Relaxed structures from a DFT study of an adlayer of atomic Si on Si-terminated MnP-type RhSi(011) (axes b < a < c)

They can include metastable forms and reference structures, such as a clean host or a free molecule. Learned potentials proposed many of the starting structures, and made any amorphous part.

A slab (Rh48Si74), relaxed in rev-vdW-DF2 with the first 48 atoms held:
122
Lattice="13.2151 0 0 -5.5688 11.9845 0 0 0 22.5" pbc="T T F"
Si 12.645 1.027 6
Si 5.431 1.414 6
Si 7.949 4.023 6
Si 0.735 4.41 6
Si 3.253 7.019 6
Si 9.255 7.406 6
Si -1.443 10.016 6
Si 4.559 10.403 6
Rh 10.353 0.718 6.726
Rh 1.421 2.201 6.726
Rh 5.657 3.714 6.726
Rh 9.94 5.197 6.726
Rh 0.961 6.71 6.726
Rh 5.244 8.194 6.726
Rh -3.735 9.707 6.726
Rh 0.548 11.19 6.726
Rh 3.475 0.243 6.992
Rh 7.711 1.756 6.992
Rh -1.221 3.239 6.992
Rh 3.015 4.752 6.992
Rh 7.298 6.235 6.992
Rh -1.681 7.748 6.992
Rh 2.602 9.231 6.992
Rh 6.838 10.744 6.992
Si 3.701 2.543 7.718
Si 9.702 2.93 7.718
Si -0.995 5.539 7.718
Si 5.006 5.926 7.718
Si 7.524 8.535 7.718
Si 0.31 8.922 7.718
Si 2.828 11.531 7.718
Si -4.386 11.918 7.718
Si 0.161 2.173 8.795
Si 6.162 2.559 8.795
Si 8.68 5.169 8.795
Si 1.466 5.556 8.795
Si 3.984 8.165 8.795
Si -3.23 8.552 8.795
Si -0.712 11.161 8.795
Si 5.289 11.548 8.795
Rh 6.848 0.35 9.521
Rh 11.084 1.863 9.521
Rh 2.152 3.346 9.521
Rh 6.388 4.859 9.521
Rh -2.544 6.343 9.521
Rh 1.692 7.856 9.521
Rh 5.975 9.339 9.521
Rh -3.004 10.852 9.521
Rh 4.214 1.39 9.769
Rh 8.457 2.939 9.794
Rh -0.467 4.408 9.799
Rh 3.761 5.927 9.826
Rh 8.04 7.373 9.775
Rh -0.938 8.932 9.796
Rh 3.347 10.386 9.782
Rh 7.577 11.922 9.792
Si 9.112 0.722 10.464
Si 1.934 1.075 10.498
Si 4.413 3.704 10.486
Si 10.468 4.065 10.502
Si -0.261 6.723 10.469
Si 5.769 7.059 10.528
Si 8.249 9.697 10.45
Si 1.074 10.057 10.503
Si 5.595 0.358 11.575
Si 11.586 0.773 11.593
Si 0.904 3.36 11.609
Si 6.915 3.771 11.591
Si 9.465 6.348 11.591
Si 2.249 6.767 11.64
Si 4.727 9.33 11.593
Si -2.485 9.752 11.601
Rh 3.307 0.045 12.348
Rh 7.58 1.562 12.295
Rh -1.768 7.555 12.31
Rh 6.715 10.513 12.272
Rh -1.371 3.037 12.357
Rh 2.902 4.535 12.376
Rh 7.173 6.06 12.393
Rh 2.459 9.041 12.368
Rh 4.936 2.547 12.51
Rh 0.265 5.546 12.495
Rh 8.783 8.539 12.463
Rh 4.059 11.528 12.488
Rh 0.676 1.052 12.566
Rh 9.197 4.076 12.58
Rh 4.536 7.073 12.616
Rh -0.199 10.079 12.575
Si 2.591 2.321 13.277
Si 5.242 4.817 13.301
Si -1.963 5.266 13.274
Si 0.508 7.88 13.294
Si 6.492 8.371 13.331
Si 1.788 11.325 13.295
Si 9.75 1.856 13.376
Si -4.244 10.806 13.351
Si 5.855 11.532 14.278
Si 6.549 1.841 14.481
Si 12.093 1.954 14.506
Si 7.809 4.989 14.497
Si -2.7 7.758 14.506
Si -1.752 11.106 14.528
Si 2.245 4.544 14.721
Si 8.238 7.239 14.699
Si 2.961 8.677 14.707
Si 4.258 1.371 14.77
Si 0.325 5.916 14.961
Si 3.681 10.903 15.027
Si 0.874 1.011 15.14
Si 9.905 4.091 15.096
Si 4.859 7.478 15.123
Si 0.242 10.102 15.103
Si 4.366 5.242 15.546
Si -3.305 9.785 15.589
Si 7.777 10.744 15.678
Si 10.081 1.844 15.808
Si 6.272 3.842 15.789
Si -1.918 5.887 15.814
Si 1.665 11.887 15.811
Si 1.035 8.016 15.909
Si 2.513 2.469 15.951
Si 6.77 8.48 16.034

A slab (Rh48Si74), relaxed in rev-vdW-DF2 with the first 48 atoms held:
122
Lattice="13.2151 0 0 -5.5688 11.9845 0 0 0 22.5" pbc="T T F"
Si 12.645 1.027 6
Si 5.431 1.414 6
Si 7.949 4.023 6
Si 0.735 4.41 6
Si 3.253 7.019 6
Si 9.255 7.406 6
Si -1.443 10.016 6
Si 4.559 10.403 6
Rh 10.353 0.718 6.726
Rh 1.421 2.201 6.726
Rh 5.657 3.714 6.726
Rh 9.94 5.197 6.726
Rh 0.961 6.71 6.726
Rh 5.244 8.194 6.726
Rh -3.735 9.707 6.726
Rh 0.548 11.19 6.726
Rh 3.475 0.243 6.992
Rh 7.711 1.756 6.992
Rh -1.221 3.239 6.992
Rh 3.015 4.752 6.992
Rh 7.298 6.235 6.992
Rh -1.681 7.748 6.992
Rh 2.602 9.231 6.992
Rh 6.838 10.744 6.992
Si 3.701 2.543 7.718
Si 9.702 2.93 7.718
Si -0.995 5.539 7.718
Si 5.006 5.926 7.718
Si 7.524 8.535 7.718
Si 0.31 8.922 7.718
Si 2.828 11.531 7.718
Si -4.386 11.918 7.718
Si 0.161 2.173 8.795
Si 6.162 2.559 8.795
Si 8.68 5.169 8.795
Si 1.466 5.556 8.795
Si 3.984 8.165 8.795
Si -3.23 8.552 8.795
Si -0.712 11.161 8.795
Si 5.289 11.548 8.795
Rh 6.848 0.35 9.521
Rh 11.084 1.863 9.521
Rh 2.152 3.346 9.521
Rh 6.388 4.859 9.521
Rh -2.544 6.343 9.521
Rh 1.692 7.856 9.521
Rh 5.975 9.339 9.521
Rh -3.004 10.852 9.521
Rh 4.228 1.412 9.803
Rh 8.454 2.921 9.764
Rh -0.482 4.405 9.824
Rh 3.754 5.925 9.799
Rh 8.072 7.412 9.79
Rh -0.947 8.918 9.779
Rh 3.343 10.386 9.793
Rh 7.572 11.918 9.77
Si 5.788 7.076 10.448
Si 9.139 0.706 10.481
Si 1.94 1.072 10.459
Si 4.418 3.716 10.492
Si -0.323 6.731 10.537
Si 8.252 9.711 10.491
Si 1.069 10.053 10.499
Si 10.439 4.074 10.562
Si 5.601 0.364 11.58
Si 11.574 0.802 11.621
Si 0.884 3.361 11.577
Si 6.966 3.782 11.591
Si 2.232 6.739 11.605
Si 4.733 9.356 11.585
Si -2.451 9.746 11.596
Si 9.53 6.392 11.663
Rh 7.628 1.542 12.24
Rh 3.291 0.085 12.348
Rh 7.164 6.059 12.258
Rh 6.731 10.533 12.297
Rh 2.91 4.508 12.358
Rh -1.712 7.601 12.438
Rh 2.454 9.022 12.416
Rh 0.63 1.065 12.484
Rh 5.006 2.575 12.546
Rh -1.412 3.098 12.51
Rh 0.26 5.529 12.537
Rh 4.492 7.051 12.459
Rh 9.178 4.118 12.625
Rh 8.791 8.562 12.564
Rh -0.184 10.105 12.558
Rh 4.087 11.534 12.562
Si 2.711 2.236 13.221
Si 5.203 4.933 13.293
Si 0.594 7.789 13.309
Si 6.448 8.3 13.272
Si -4.167 10.867 13.304
Si 1.768 11.35 13.254
Si 9.895 1.836 13.399
Si -2.038 5.389 13.443
Si 0.172 2.482 14.36
Si 6.788 1.789 14.489
Si 7.684 5.339 14.484
Si 5.682 10.668 14.484
Si 1.901 4.184 14.575
Si 13.055 0.13 14.828
Si 2.679 8.443 14.789
Si -3.36 8.931 14.779
Si -1.046 8.855 14.753
Si -0.386 11.075 14.826
Si 3.199 0.31 14.859
Si 4.601 7.105 14.948
Si 4.899 3.047 15.041
Si 8.524 3.232 15.043
Si 8.11 7.529 15.041
Si 3.362 10.674 14.993
Si 0.227 5.738 15.08
Si 11.411 3.314 15.208
Si 5.653 5.124 15.804
Si -2.009 5.548 15.842
Si 6.16 8.669 15.809
Si 9.973 1.611 15.897
Si -3.985 10.939 15.921
Si 1.505 11.898 15.933
Si 2.872 2.43 15.994
Si 0.74 7.819 15.995

A slab (Rh48Si76), relaxed in rev-vdW-DF2 with the first 48 atoms held:
124
Lattice="13.2151 0 0 -5.5688 11.9845 0 0 0 22.5" pbc="T T F"
Si 12.645 1.027 6
Si 5.431 1.414 6
Si 7.949 4.023 6
Si 0.735 4.41 6
Si 3.253 7.019 6
Si 9.255 7.406 6
Si -1.443 10.016 6
Si 4.559 10.403 6
Rh 10.353 0.718 6.726
Rh 1.421 2.201 6.726
Rh 5.657 3.714 6.726
Rh 9.94 5.197 6.726
Rh 0.961 6.71 6.726
Rh 5.244 8.194 6.726
Rh -3.735 9.707 6.726
Rh 0.548 11.19 6.726
Rh 3.475 0.243 6.992
Rh 7.711 1.756 6.992
Rh -1.221 3.239 6.992
Rh 3.015 4.752 6.992
Rh 7.298 6.235 6.992
Rh -1.681 7.748 6.992
Rh 2.602 9.231 6.992
Rh 6.838 10.744 6.992
Si 3.701 2.543 7.718
Si 9.702 2.93 7.718
Si -0.995 5.539 7.718
Si 5.006 5.926 7.718
Si 7.524 8.535 7.718
Si 0.31 8.922 7.718
Si 2.828 11.531 7.718
Si -4.386 11.918 7.718
Si 0.161 2.173 8.795
Si 6.162 2.559 8.795
Si 8.68 5.169 8.795
Si 1.466 5.556 8.795
Si 3.984 8.165 8.795
Si -3.23 8.552 8.795
Si -0.712 11.161 8.795
Si 5.289 11.548 8.795
Rh 6.848 0.35 9.521
Rh 11.084 1.863 9.521
Rh 2.152 3.346 9.521
Rh 6.388 4.859 9.521
Rh -2.544 6.343 9.521
Rh 1.692 7.856 9.521
Rh 5.975 9.339 9.521
Rh -3.004 10.852 9.521
Rh 4.221 1.404 9.819
Rh 8.448 2.922 9.783
Rh -0.476 4.401 9.819
Rh 3.753 5.919 9.783
Rh 8.044 7.397 9.819
Rh -0.943 8.915 9.783
Rh 3.347 10.393 9.819
Rh 7.576 11.911 9.783
Si 9.119 0.72 10.453
Si 1.927 1.072 10.504
Si 4.423 3.716 10.452
Si 10.446 4.069 10.504
Si -0.273 6.713 10.453
Si 5.75 7.065 10.504
Si 8.247 9.709 10.452
Si 1.054 10.061 10.505
Si 5.598 0.347 11.581
Si 11.633 0.763 11.583
Si 0.9 3.343 11.58
Si 6.938 3.758 11.583
Si 9.421 6.339 11.581
Si 2.242 6.755 11.583
Si 4.724 9.335 11.58
Si -2.454 9.751 11.583
Rh 7.609 1.519 12.305
Rh 2.913 4.515 12.302
Rh -1.783 7.511 12.304
Rh 6.736 10.507 12.303
Rh 3.299 0.065 12.389
Rh -1.398 3.061 12.388
Rh 7.121 6.056 12.388
Rh 2.426 9.053 12.388
Rh 4.957 2.565 12.548
Rh 0.261 5.56 12.547
Rh 8.781 8.556 12.547
Rh 4.084 11.552 12.548
Rh 0.656 1.086 12.593
Rh 9.176 4.083 12.594
Rh 4.48 7.078 12.595
Rh -0.216 10.075 12.594
Si 9.945 1.833 13.293
Si 2.711 2.25 13.29
Si 5.249 4.83 13.294
Si -1.983 5.244 13.294
Si 0.554 7.825 13.293
Si 6.537 8.24 13.292
Si -4.142 10.821 13.294
Si 1.841 11.236 13.295
Si 6.298 1.501 14.383
Si 1.601 4.497 14.381
Si -3.095 7.495 14.381
Si 5.423 10.49 14.381
Si 8.213 2.904 14.704
Si 3.515 5.9 14.702
Si -1.178 8.895 14.705
Si 7.339 11.89 14.703
Si 11.755 2.827 14.845
Si 7.059 5.818 14.845
Si 2.364 8.816 14.846
Si -2.334 11.815 14.847
Si 0.77 2.194 14.869
Si 9.29 5.193 14.868
Si 4.595 8.189 14.869
Si -0.104 11.184 14.869
Si 4.515 2.775 15.123
Si -0.179 5.771 15.124
Si 8.339 8.767 15.123
Si 3.644 11.765 15.126
Si 9.899 1.836 15.998
Si 5.2 4.832 15.996
Si 0.506 7.826 15.999
Si -4.191 10.822 15.996
Si 2.693 1.716 16.193
Si -2.003 4.713 16.191
Si 6.518 7.704 16.19
Si 1.82 10.704 16.189

A slab (Rh48Si76), relaxed in rev-vdW-DF2 with the first 48 atoms held:
124
Lattice="13.2151 0 0 -5.5688 11.9845 0 0 0 22.5" pbc="T T F"
Si 12.645 1.027 6
Si 5.431 1.414 6
Si 7.949 4.023 6
Si 0.735 4.41 6
Si 3.253 7.019 6
Si 9.255 7.406 6
Si -1.443 10.016 6
Si 4.559 10.403 6
Rh 10.353 0.718 6.726
Rh 1.421 2.201 6.726
Rh 5.657 3.714 6.726
Rh 9.94 5.197 6.726
Rh 0.961 6.71 6.726
Rh 5.244 8.194 6.726
Rh -3.735 9.707 6.726
Rh 0.548 11.19 6.726
Rh 3.475 0.243 6.992
Rh 7.711 1.756 6.992
Rh -1.221 3.239 6.992
Rh 3.015 4.752 6.992
Rh 7.298 6.235 6.992
Rh -1.681 7.748 6.992
Rh 2.602 9.231 6.992
Rh 6.838 10.744 6.992
Si 3.701 2.543 7.718
Si 9.702 2.93 7.718
Si -0.995 5.539 7.718
Si 5.006 5.926 7.718
Si 7.524 8.535 7.718
Si 0.31 8.922 7.718
Si 2.828 11.531 7.718
Si -4.386 11.918 7.718
Si 0.161 2.173 8.795
Si 6.162 2.559 8.795
Si 8.68 5.169 8.795
Si 1.466 5.556 8.795
Si 3.984 8.165 8.795
Si -3.23 8.552 8.795
Si -0.712 11.161 8.795
Si 5.289 11.548 8.795
Rh 6.848 0.35 9.521
Rh 11.084 1.863 9.521
Rh 2.152 3.346 9.521
Rh 6.388 4.859 9.521
Rh -2.544 6.343 9.521
Rh 1.692 7.856 9.521
Rh 5.975 9.339 9.521
Rh -3.004 10.852 9.521
Rh 4.222 1.405 9.832
Rh 8.448 2.921 9.806
Rh -0.47 4.399 9.828
Rh 3.757 5.925 9.795
Rh 8.044 7.401 9.831
Rh -0.947 8.913 9.782
Rh 3.35 10.398 9.823
Rh 7.572 11.911 9.79
Si 9.113 0.72 10.461
Si 1.945 1.065 10.483
Si 4.42 3.725 10.45
Si 10.463 4.066 10.5
Si -0.273 6.711 10.469
Si 5.754 7.078 10.514
Si 8.234 9.717 10.47
Si 1.06 10.05 10.508
Si 5.589 0.312 11.551
Si 11.616 0.759 11.588
Si 0.916 3.335 11.593
Si 6.943 3.777 11.568
Si 9.432 6.36 11.578
Si 2.252 6.747 11.592
Si 4.742 9.353 11.599
Si -2.456 9.777 11.589
Rh 2.917 4.52 12.323
Rh -1.764 7.528 12.339
Rh 7.581 1.548 12.38
Rh -1.405 3.062 12.437
Rh 7.128 6.072 12.427
Rh 2.419 9.045 12.386
Rh 6.728 10.539 12.397
Rh 3.299 0.085 12.455
Rh 0.638 1.073 12.493
Rh 4.95 2.57 12.538
Rh 0.286 5.542 12.537
Rh 8.785 8.569 12.541
Rh 9.189 4.11 12.575
Rh 4.501 7.106 12.602
Rh -0.228 10.05 12.581
Rh 4.039 11.563 12.559
Si 9.915 1.837 13.296
Si 2.67 2.281 13.293
Si 5.253 4.852 13.25
Si -1.963 5.256 13.273
Si 0.565 7.8 13.303
Si -4.143 10.844 13.312
Si 6.559 8.25 13.365
Si 1.821 11.153 13.385
Si 5.959 1.137 14.14
Si -3.113 7.43 14.355
Si 5.287 10.481 14.399
Si 8.064 2.99 14.508
Si 1.921 4.462 14.562
Si -1.188 8.777 14.746
Si 0.282 1.858 14.778
Si 3.695 5.949 14.788
Si 7.238 11.662 14.812
Si 3.066 0.19 14.925
Si 11.514 2.91 14.948
Si 9.296 5.185 14.875
Si 7.108 6.003 14.913
Si 4.535 8.226 14.871
Si 2.304 8.861 14.87
Si -0.43 11.047 14.877
Si -0.044 5.633 15.049
Si 5.776 3.177 15.081
Si 8.505 8.889 15.097
Si 3.564 11.843 15.15
Si 2.317 2.394 15.841
Si 9.591 1.965 16.009
Si 0.542 7.705 15.985
Si 6.585 7.975 16.104
Si 1.67 10.8 16.069
Si -4.153 10.903 16.099
Si -1.967 4.841 16.229
Si 5.339 5.117 16.294

A slab (Rh48Si76), relaxed in rev-vdW-DF2 with the first 48 atoms held:
124
Lattice="13.2151 0 0 -5.5688 11.9845 0 0 0 22.5" pbc="T T F"
Si 12.645 1.027 6
Si 5.431 1.414 6
Si 7.949 4.023 6
Si 0.735 4.41 6
Si 3.253 7.019 6
Si 9.255 7.406 6
Si -1.443 10.016 6
Si 4.559 10.403 6
Rh 10.353 0.718 6.726
Rh 1.421 2.201 6.726
Rh 5.657 3.714 6.726
Rh 9.94 5.197 6.726
Rh 0.961 6.71 6.726
Rh 5.244 8.194 6.726
Rh -3.735 9.707 6.726
Rh 0.548 11.19 6.726
Rh 3.475 0.243 6.992
Rh 7.711 1.756 6.992
Rh -1.221 3.239 6.992
Rh 3.015 4.752 6.992
Rh 7.298 6.235 6.992
Rh -1.681 7.748 6.992
Rh 2.602 9.231 6.992
Rh 6.838 10.744 6.992
Si 3.701 2.543 7.718
Si 9.702 2.93 7.718
Si -0.995 5.539 7.718
Si 5.006 5.926 7.718
Si 7.524 8.535 7.718
Si 0.31 8.922 7.718
Si 2.828 11.531 7.718
Si -4.386 11.918 7.718
Si 0.161 2.173 8.795
Si 6.162 2.559 8.795
Si 8.68 5.169 8.795
Si 1.466 5.556 8.795
Si 3.984 8.165 8.795
Si -3.23 8.552 8.795
Si -0.712 11.161 8.795
Si 5.289 11.548 8.795
Rh 6.848 0.35 9.521
Rh 11.084 1.863 9.521
Rh 2.152 3.346 9.521
Rh 6.388 4.859 9.521
Rh -2.544 6.343 9.521
Rh 1.692 7.856 9.521
Rh 5.975 9.339 9.521
Rh -3.004 10.852 9.521
Rh 4.225 1.396 9.823
Rh 8.449 2.938 9.761
Rh -0.471 4.392 9.825
Rh 3.752 5.934 9.766
Rh 8.048 7.388 9.825
Rh -0.944 8.928 9.761
Rh 3.352 10.383 9.823
Rh 7.576 11.926 9.764
Si 9.105 0.746 10.466
Si 1.958 1.06 10.503
Si 4.404 3.742 10.473
Si 10.478 4.056 10.501
Si -0.287 6.737 10.473
Si 5.781 7.051 10.503
Si 8.228 9.733 10.474
Si 1.085 10.047 10.499
Si 5.608 0.335 11.629
Si 11.615 0.788 11.6
Si 0.911 3.334 11.633
Si 6.918 3.786 11.598
Si 9.432 6.327 11.633
Si 2.222 6.783 11.603
Si 4.736 9.324 11.631
Si -2.476 9.773 11.598
Rh 7.633 1.573 12.295
Rh 2.936 4.568 12.316
Rh -1.758 7.562 12.304
Rh 6.761 10.559 12.312
Rh 4.053 11.465 12.449
Rh 0.654 1.04 12.5
Rh 4.93 2.478 12.454
Rh 9.172 4.032 12.495
Rh 0.231 5.476 12.459
Rh 4.478 7.032 12.501
Rh 8.753 8.47 12.459
Rh -0.225 10.025 12.489
Rh 3.304 0.044 12.615
Rh -1.39 3.039 12.641
Rh 7.129 6.035 12.626
Rh 2.435 9.036 12.638
Si 9.887 1.75 13.276
Si 2.675 2.333 13.297
Si 5.192 4.748 13.289
Si -2.025 5.336 13.297
Si 0.499 7.75 13.285
Si 6.498 8.327 13.297
Si -4.199 10.743 13.284
Si 1.794 11.331 13.277
Si -0.036 1.997 14.609
Si 7.895 2.641 14.564
Si 8.49 4.962 14.613
Si 3.221 5.676 14.578
Si 3.771 8.003 14.601
Si -1.493 8.636 14.567
Si -0.89 10.951 14.616
Si 7.048 11.659 14.581
Si 5.492 2.439 14.8
Si 0.811 5.459 14.8
Si -3.901 8.437 14.806
Si 4.646 11.427 14.778
Si 2.796 0.192 15.13
Si 6.611 6.189 15.144
Si 11.296 3.212 15.169
Si 1.912 9.263 15.172
Si 6.545 0.149 15.402
Si 1.799 3.216 15.389
Si 10.327 6.18 15.402
Si 5.622 9.188 15.393
Si 9.633 1.658 15.883
Si 4.955 4.664 15.885
Si 0.267 7.683 15.883
Si -4.428 10.66 15.892
Si 3.596 2.102 16.414
Si 7.416 8.089 16.435
Si -1.078 5.12 16.462
Si 2.811 11.155 16.519

A slab (Rh48Si76), relaxed in rev-vdW-DF2 with the first 48 atoms held:
124
Lattice="13.2151 0 0 -5.5688 11.9845 0 0 0 22.5" pbc="T T F"
Si 12.645 1.027 6
Si 5.431 1.414 6
Si 7.949 4.023 6
Si 0.735 4.41 6
Si 3.253 7.019 6
Si 9.255 7.406 6
Si -1.443 10.016 6
Si 4.559 10.403 6
Rh 10.353 0.718 6.726
Rh 1.421 2.201 6.726
Rh 5.657 3.714 6.726
Rh 9.94 5.197 6.726
Rh 0.961 6.71 6.726
Rh 5.244 8.194 6.726
Rh -3.735 9.707 6.726
Rh 0.548 11.19 6.726
Rh 3.475 0.243 6.992
Rh 7.711 1.756 6.992
Rh -1.221 3.239 6.992
Rh 3.015 4.752 6.992
Rh 7.298 6.235 6.992
Rh -1.681 7.748 6.992
Rh 2.602 9.231 6.992
Rh 6.838 10.744 6.992
Si 3.701 2.543 7.718
Si 9.702 2.93 7.718
Si -0.995 5.539 7.718
Si 5.006 5.926 7.718
Si 7.524 8.535 7.718
Si 0.31 8.922 7.718
Si 2.828 11.531 7.718
Si -4.386 11.918 7.718
Si 0.161 2.173 8.795
Si 6.162 2.559 8.795
Si 8.68 5.169 8.795
Si 1.466 5.556 8.795
Si 3.984 8.165 8.795
Si -3.23 8.552 8.795
Si -0.712 11.161 8.795
Si 5.289 11.548 8.795
Rh 6.848 0.35 9.521
Rh 11.084 1.863 9.521
Rh 2.152 3.346 9.521
Rh 6.388 4.859 9.521
Rh -2.544 6.343 9.521
Rh 1.692 7.856 9.521
Rh 5.975 9.339 9.521
Rh -3.004 10.852 9.521
Rh 4.225 1.395 9.825
Rh 8.448 2.937 9.763
Rh -0.471 4.391 9.825
Rh 3.752 5.933 9.763
Rh 8.048 7.388 9.825
Rh -0.943 8.929 9.762
Rh 3.352 10.384 9.824
Rh 7.575 11.925 9.763
Si 9.103 0.744 10.47
Si 1.957 1.061 10.499
Si 4.407 3.74 10.471
Si 10.477 4.056 10.5
Si -0.289 6.737 10.47
Si 5.781 7.052 10.5
Si 8.23 9.733 10.47
Si 1.085 10.049 10.499
Si 5.607 0.337 11.632
Si 11.613 0.787 11.599
Si 0.911 3.332 11.632
Si 6.917 3.782 11.599
Si 9.429 6.329 11.631
Si 2.221 6.776 11.598
Si 4.734 9.325 11.631
Si -2.475 9.773 11.598
Rh 7.63 1.569 12.307
Rh 2.934 4.565 12.307
Rh -1.762 7.562 12.303
Rh 6.758 10.559 12.305
Rh 0.654 1.037 12.495
Rh 4.927 2.479 12.459
Rh 9.171 4.034 12.494
Rh 0.23 5.475 12.458
Rh 4.475 7.03 12.494
Rh 8.75 8.471 12.457
Rh -0.221 10.025 12.493
Rh 4.055 11.468 12.458
Rh 3.303 0.043 12.62
Rh -1.393 3.04 12.625
Rh 7.125 6.037 12.623
Rh 2.429 9.032 12.62
Si 9.886 1.756 13.281
Si 2.673 2.336 13.302
Si 5.189 4.754 13.28
Si -2.025 5.335 13.298
Si 0.492 7.748 13.278
Si 6.495 8.331 13.298
Si -4.202 10.743 13.28
Si 1.8 11.325 13.302
Si -0.044 1.98 14.601
Si 7.905 2.655 14.571
Si 8.478 4.975 14.603
Si 3.207 5.647 14.571
Si 3.783 7.967 14.605
Si -1.491 8.641 14.57
Si -0.912 10.963 14.601
Si 7.031 11.641 14.572
Si 5.495 2.454 14.804
Si 0.796 5.446 14.802
Si -3.898 8.439 14.801
Si 4.624 11.437 14.802
Si 2.773 0.193 15.139
Si 11.292 3.199 15.145
Si 6.597 6.195 15.142
Si 1.899 9.18 15.137
Si 6.476 0.209 15.396
Si 1.78 3.204 15.396
Si 10.31 6.188 15.396
Si 5.613 9.187 15.395
Si 9.642 1.666 15.893
Si 4.947 4.663 15.894
Si 0.246 7.655 15.895
Si -4.447 10.652 15.893
Si 3.578 2.1 16.423
Si -1.108 5.098 16.444
Si 7.415 8.097 16.437
Si 2.706 11.09 16.422

A slab (Rh48Si80), relaxed in rev-vdW-DF2 with the first 48 atoms held:
128
Lattice="13.2151 0 0 -5.5688 11.9845 0 0 0 22.5" pbc="T T F"
Si 12.645 1.027 6
Si 5.431 1.414 6
Si 7.949 4.023 6
Si 0.735 4.41 6
Si 3.253 7.019 6
Si 9.255 7.406 6
Si -1.443 10.016 6
Si 4.559 10.403 6
Rh 10.353 0.718 6.726
Rh 1.421 2.201 6.726
Rh 5.657 3.714 6.726
Rh 9.94 5.197 6.726
Rh 0.961 6.71 6.726
Rh 5.244 8.194 6.726
Rh -3.735 9.707 6.726
Rh 0.548 11.19 6.726
Rh 3.475 0.243 6.992
Rh 7.711 1.756 6.992
Rh -1.221 3.239 6.992
Rh 3.015 4.752 6.992
Rh 7.298 6.235 6.992
Rh -1.681 7.748 6.992
Rh 2.602 9.231 6.992
Rh 6.838 10.744 6.992
Si 3.701 2.543 7.718
Si 9.702 2.93 7.718
Si -0.995 5.539 7.718
Si 5.006 5.926 7.718
Si 7.524 8.535 7.718
Si 0.31 8.922 7.718
Si 2.828 11.531 7.718
Si -4.386 11.918 7.718
Si 0.161 2.173 8.795
Si 6.162 2.559 8.795
Si 8.68 5.169 8.795
Si 1.466 5.556 8.795
Si 3.984 8.165 8.795
Si -3.23 8.552 8.795
Si -0.712 11.161 8.795
Si 5.289 11.548 8.795
Rh 6.848 0.35 9.521
Rh 11.084 1.863 9.521
Rh 2.152 3.346 9.521
Rh 6.388 4.859 9.521
Rh -2.544 6.343 9.521
Rh 1.692 7.856 9.521
Rh 5.975 9.339 9.521
Rh -3.004 10.852 9.521
Rh 4.212 1.401 9.771
Rh 8.451 2.912 9.771
Rh -0.484 4.397 9.771
Rh 3.755 5.908 9.771
Rh 8.035 7.393 9.771
Rh -0.941 8.904 9.771
Rh 3.339 10.389 9.771
Rh 7.579 11.9 9.771
Si 9.139 0.695 10.51
Si 1.911 1.091 10.51
Si 4.443 3.691 10.51
Si 10.431 4.087 10.51
Si -0.253 6.687 10.51
Si 5.735 7.083 10.51
Si 8.266 9.683 10.51
Si 1.038 10.079 10.51
Si 5.619 0.392 11.577
Si 11.639 0.766 11.577
Si 0.923 3.388 11.577
Si 6.944 3.763 11.577
Si 9.442 6.384 11.577
Si 2.248 6.759 11.577
Si 4.746 9.38 11.577
Si -2.448 9.755 11.577
Rh 3.298 0.127 12.309
Rh 7.681 1.546 12.309
Rh -1.398 3.123 12.308
Rh 2.985 4.542 12.309
Rh 7.122 6.119 12.309
Rh -1.711 7.539 12.309
Rh 2.425 9.115 12.308
Rh 6.808 10.534 12.308
Rh 0.633 1.114 12.608
Rh 5.004 2.542 12.608
Rh 9.153 4.111 12.608
Rh 0.308 5.538 12.608
Rh 4.457 7.107 12.609
Rh 8.827 8.534 12.608
Rh -0.239 10.103 12.608
Rh 4.131 11.53 12.608
Si 10.035 1.869 13.291
Si 2.599 2.398 13.291
Si 5.339 4.865 13.291
Si -2.097 5.394 13.29
Si 0.643 7.861 13.291
Si 6.422 8.39 13.291
Si -4.053 10.857 13.291
Si 1.726 11.386 13.291
Si 4.215 0.843 14.374
Si 7.943 2.679 14.374
Si -0.481 3.839 14.374
Si 3.248 5.676 14.374
Si 8.039 6.835 14.375
Si -1.448 8.672 14.374
Si 3.342 9.831 14.374
Si 7.07 11.668 14.374
Si 0.216 1.763 15.267
Si 5.767 2.436 15.269
Si 8.735 4.759 15.268
Si 1.071 5.433 15.268
Si 4.039 7.755 15.27
Si -3.624 8.429 15.269
Si -0.656 10.751 15.269
Si 4.895 11.424 15.269
Si 9.835 1.68 15.754
Si 2.512 2.137 15.755
Si 5.139 4.677 15.755
Si -2.184 5.133 15.755
Si 0.443 7.673 15.755
Si 6.336 8.129 15.755
Si -4.253 10.669 15.754
Si 1.64 11.125 15.755
Si 7.554 1.342 16.705
Si 11.685 2.921 16.704
Si 2.857 4.338 16.704
Si 6.989 5.917 16.705
Si -1.839 7.334 16.705
Si 2.293 8.913 16.706
Si 6.681 10.33 16.704
Si -2.402 11.909 16.705
